Relaxed crystal structures

Na3SrB5O10 (P-1), relaxed in r2SCAN+rVV10:
{"group": "P-1", "cell": {"a": 7.257, "b": 7.491, "c": 9.66, "alpha": 80.35, "beta": 70.18, "gamma": 61.66}, "sites": [["Na", "2i", 0.1514, 0.4918, 0.3367], ["Na", "2i", 0.2054, 0.2816, 0.9458], ["Na", "2i", 0.2766, 0.0188, 0.6144], ["Sr", "2i", 0.2104, 0.9481, 0.2742], ["B", "2i", 0.1412, 0.6744, 0.5787], ["B", "2i", 0.1589, 0.7499, 0.0455], ["B", "2i", 0.3062, 0.626, 0.7846], ["B", "2i", 0.3925, 0.3308, 0.6355], ["B", "2i", 0.4934, 0.7712, 0.8772], ["O", "2i", 0.011, 0.7924, 0.4978], ["O", "2i", 0.0173, 0.7785, 0.1799], ["O", "2i", 0.1588, 0.6503, 0.9364], ["O", "2i", 0.174, 0.7504, 0.6847], ["O", "2i", 0.2387, 0.4635, 0.563], ["O", "2i", 0.3194, 0.8207, 0.0107], ["O", "2i", 0.3309, 0.2034, 0.1415], ["O", "2i", 0.4149, 0.4098, 0.7465], ["O", "2i", 0.4721, 0.6908, 0.7678], ["O", "2i", 0.4895, 0.8638, 0.3946]]}

SrAl2O(BO3)2 (R-3c), relaxed in r2SCAN+rVV10:
{"group": "R-3c", "cell": {"a": 4.906, "c": 47.812}, "sites": [["Sr", "6b", 0, 0, 0], ["Al", "12c", 0, 0, 0.2149], ["B", "12c", 0, 0, 0.1329], ["O", "6a", 0, 0, 0.25], ["O", "36f", 0.3928, 0.422, 0.0326]]}

SrSi2B2O8 (Pnma), relaxed in r2SCAN+rVV10:
{"group": "Pnma", "cell": {"a": 8.042, "b": 7.944, "c": 8.899}, "sites": [["Sr", "4c", 0.3802, 0.25, 0.082], ["B", "8d", 0.2615, 0.4169, 0.4172], ["Si", "8d", 0.0598, 0.9388, 0.1925], ["O", "8d", 0.2062, 0.975, 0.072], ["O", "8d", 0.1323, 0.9617, 0.3616], ["O", "8d", 0.4114, 0.0741, 0.3253], ["O", "4c", 0.5151, 0.25, 0.6736], ["O", "4c", 0.1893, 0.25, 0.4073]]}

NaSrB5O9 (P1), relaxed in r2SCAN+rVV10:
{"group": "P1", "cell": {"a": 6.323, "b": 6.444, "c": 6.309, "alpha": 62.2, "beta": 117.95, "gamma": 108.89}, "sites": [["Sr", "1a", 0.491, 0.984, 0.852], ["Na", "1a", 0.9212, 0.5169, 0.0582], ["B", "1a", -0.0268, 0.0022, -0.0335], ["B", "1a", 0.0641, 0.8471, 0.4367], ["B", "1a", 0.8602, 0.0771, 0.5082], ["B", "1a", 0.4008, 0.9818, 0.2761], ["B", "1a", 0.9451, 0.4059, 0.659], ["O", "1a", 0.9071, 0.837, 0.1838], ["O", "1a", 0.8307, 0.9237, 0.7541], ["O", "1a", 0.233, 1.0285, 0.0256], ["O", "1a", 0.9084, 0.2435, 0.8851], ["O", "1a", 0.0628, 0.0476, 0.4818], ["O", "1a", 0.3275, 0.8694, 0.4779], ["O", "1a", 0.901, 0.3335, 0.4698], ["O", "1a", 1.0224, 0.6315, 0.6489], ["O", "1a", 0.633, 1.0441, 0.29]]}

SrB6O10 (Cm), relaxed in r2SCAN+rVV10:
{"group": "Cm", "cell": {"a": 8.257, "b": 9.966, "c": 6.466, "beta": 113.24}, "sites": [["Sr", "2a", 0.507, 0, 0.074], ["B", "2a", 0.9277, 0, 0.2468], ["B", "4b", 0.0847, 0.1284, 1.0205], ["B", "2a", 0.0424, 0, 0.6775], ["B", "4b", 0.8556, 0.2347, 0.1339], ["O", "2a", 1.028, 0, 1.0958], ["O", "2a", 0.0496, 0, 0.4709], ["O", "4b", 0.2771, 0.1457, 0.1433], ["O", "4b", 0.8047, 0.1149, 0.1886], ["O", "4b", 0.9928, 0.2425, 1.0664], ["O", "4b", 0.0472, 0.1197, 0.7839]]}

SrB6O10 (P1), relaxed in r2SCAN+rVV10:
{"group": "P1", "cell": {"a": 6.371, "b": 6.329, "c": 5.458, "alpha": 113.55, "beta": 116.49, "gamma": 79.37}, "sites": [["Sr", "1a", 0.507, 0.507, 0.074], ["B", "1a", 0.8084, 0.9433, 0.3689], ["B", "1a", 0.4081, 1.058, 0.0946], ["B", "1a", 1.0316, 0.2472, -0.1312], ["B", "1a", 0.2651, -0.0757, 0.6098], ["B", "1a", 0.0299, 0.6583, 0.1049], ["B", "1a", 0.6628, 0.0476, -0.291], ["O", "1a", -0.1788, 0.2223, -0.1016], ["O", "1a", 0.0368, 0.0615, 0.583], ["O", "1a", 0.2473, 0.2305, 0.1146], ["O", "1a", 0.0347, 0.4754, -0.1371], ["O", "1a", 0.8248, 0.7524, 0.1204], ["O", "1a", 0.636, 1.1157, 0.2844], ["O", "1a", 0.2393, 0.7415, 0.3377], ["O", "1a", 0.4405, 0.0926, -0.3025], ["O", "1a", 0.3403, 0.848, 0.8608], ["O", "1a", 0.7219, -0.1481, 0.5198]]}

SrB6O10 (P31), relaxed in r2SCAN+rVV10:
{"group": "P3_1", "cell": {"a": 10.347, "c": 6.513}, "sites": [["Sr", "3a", 0.1318, 0.8117, 0.35], ["B", "3a", 0.4982, 0.0787, -0.087], ["B", "3a", 0.2509, 0.0831, -0.0627], ["B", "3a", 0.236, 0.8337, -0.1315], ["B", "3a", 0.0259, 0.8825, 0.8282], ["B", "3a", 0.4923, 0.2999, 0.8248], ["B", "3a", 0.438, 0.8432, 0.7176], ["O", "3a", 0.3263, -0.0046, 0.9243], ["O", "3a", 0.5512, 0.11, 0.1192], ["O", "3a", 0.1799, 0.0535, 0.1459], ["O", "3a", 0.2599, 0.7435, 0.0214], ["O", "3a", 0.551, 0.2106, 0.7917], ["O", "3a", 0.5342, -0.0311, 0.8235], ["O", "3a", 0.3455, 0.2368, 0.8921], ["O", "3a", 0.2947, 0.8146, 0.6687], ["O", "3a", 0.124, 0.031, 0.7906], ["O", "3a", 0.0822, 0.7915, 0.8685]]}

SrAl2Si2O8 (C2/c), relaxed in r2SCAN+rVV10:
{"group": "I2/c", "cell": {"a": 8.371, "b": 12.961, "c": 14.227, "beta": 115.44}, "sites": [["Sr", "8f", 0.2667, 0.998, 0.0653], ["Si", "8f", 0.0061, 0.1739, 0.1081], ["Al", "8f", 0.0019, 0.1772, 0.6168], ["Al", "8f", 0.6914, 0.1208, 0.1701], ["Si", "8f", 0.6824, 0.1129, 0.6712], ["O", "8f", 0.0039, 0.1283, 0], ["O", "8f", 0.5878, 0.0002, 0.1429], ["O", "8f", 0.8272, 0.1246, 0.1059], ["O", "8f", 0.8059, 0.1254, 0.6101], ["O", "8f", 0.0096, 0.2974, 0.1174], ["O", "8f", 0.015, 0.3096, 0.6302], ["O", "8f", 0.1882, 0.1253, 0.1954], ["O", "8f", 0.1985, 0.1185, 0.7039]]}

K3SrB5O10 (P-1), relaxed in r2SCAN+rVV10:
{"group": "P-1", "cell": {"a": 7.603, "b": 7.782, "c": 10.121, "alpha": 81.38, "beta": 70.47, "gamma": 63.34}, "sites": [["K", "2i", 0.1853, 0.4559, 0.3367], ["K", "2i", 0.2387, 0.2523, 0.9509], ["K", "2i", 0.2746, 0.05, 0.6133], ["Sr", "2i", 0.2063, 0.9341, 0.2848], ["B", "2i", 0.1393, 0.6876, 0.5967], ["B", "2i", 0.1752, 0.7468, 0.0491], ["B", "2i", 0.2862, 0.6506, 0.7967], ["B", "2i", 0.4132, 0.3749, 0.6319], ["B", "2i", 0.4506, 0.8214, 0.8744], ["O", "2i", 0.0116, 0.7948, 0.5221], ["O", "2i", 0.0548, 0.7621, 0.1809], ["O", "2i", 0.173, 0.6496, 0.946], ["O", "2i", 0.1344, 0.7567, 0.7173], ["O", "2i", 0.2667, 0.4931, 0.563], ["O", "2i", 0.3156, 0.8331, 0.0124], ["O", "2i", 0.4021, 0.1189, 0.1567], ["O", "2i", 0.4158, 0.4505, 0.7468], ["O", "2i", 0.42, 0.7467, 0.7732], ["O", "2i", 0.4647, 0.8059, 0.4074]]}

SrB6O10 (Cc), relaxed in r2SCAN+rVV10:
{"group": "Cc", "cell": {"a": 8.187, "b": 9.895, "c": 12.346, "beta": 116.57}, "sites": [["Sr", "4a", 0.507, -0.0355, 0.037], ["B", "4a", 0.9343, -0.0234, 0.1282], ["B", "4a", 0.14, 0.0796, 0.043], ["B", "4a", 0.0913, 0.8243, 0.0262], ["B", "4a", 0.0374, -0.0542, 0.851], ["B", "4a", 0.8576, 0.1841, 0.0373], ["B", "4a", 0.901, 0.7292, 0.1168], ["O", "4a", 0.0813, -0.0451, 0.0879], ["O", "4a", 0.005, 0.058, 0.234], ["O", "4a", 0.3269, 0.1104, 0.1314], ["O", "4a", 0.2832, 0.8025, 0.0507], ["O", "4a", 0.7846, 0.058, 0.0319], ["O", "4a", 0.8494, 0.8525, 0.1389], ["O", "4a", 1.0199, 0.1954, 0.0305], ["O", "4a", 1.0293, 0.7149, 0.0754], ["O", "4a", 0.1414, 0.0483, 0.9274], ["O", "4a", -0.017, 0.8393, 0.8977]]}
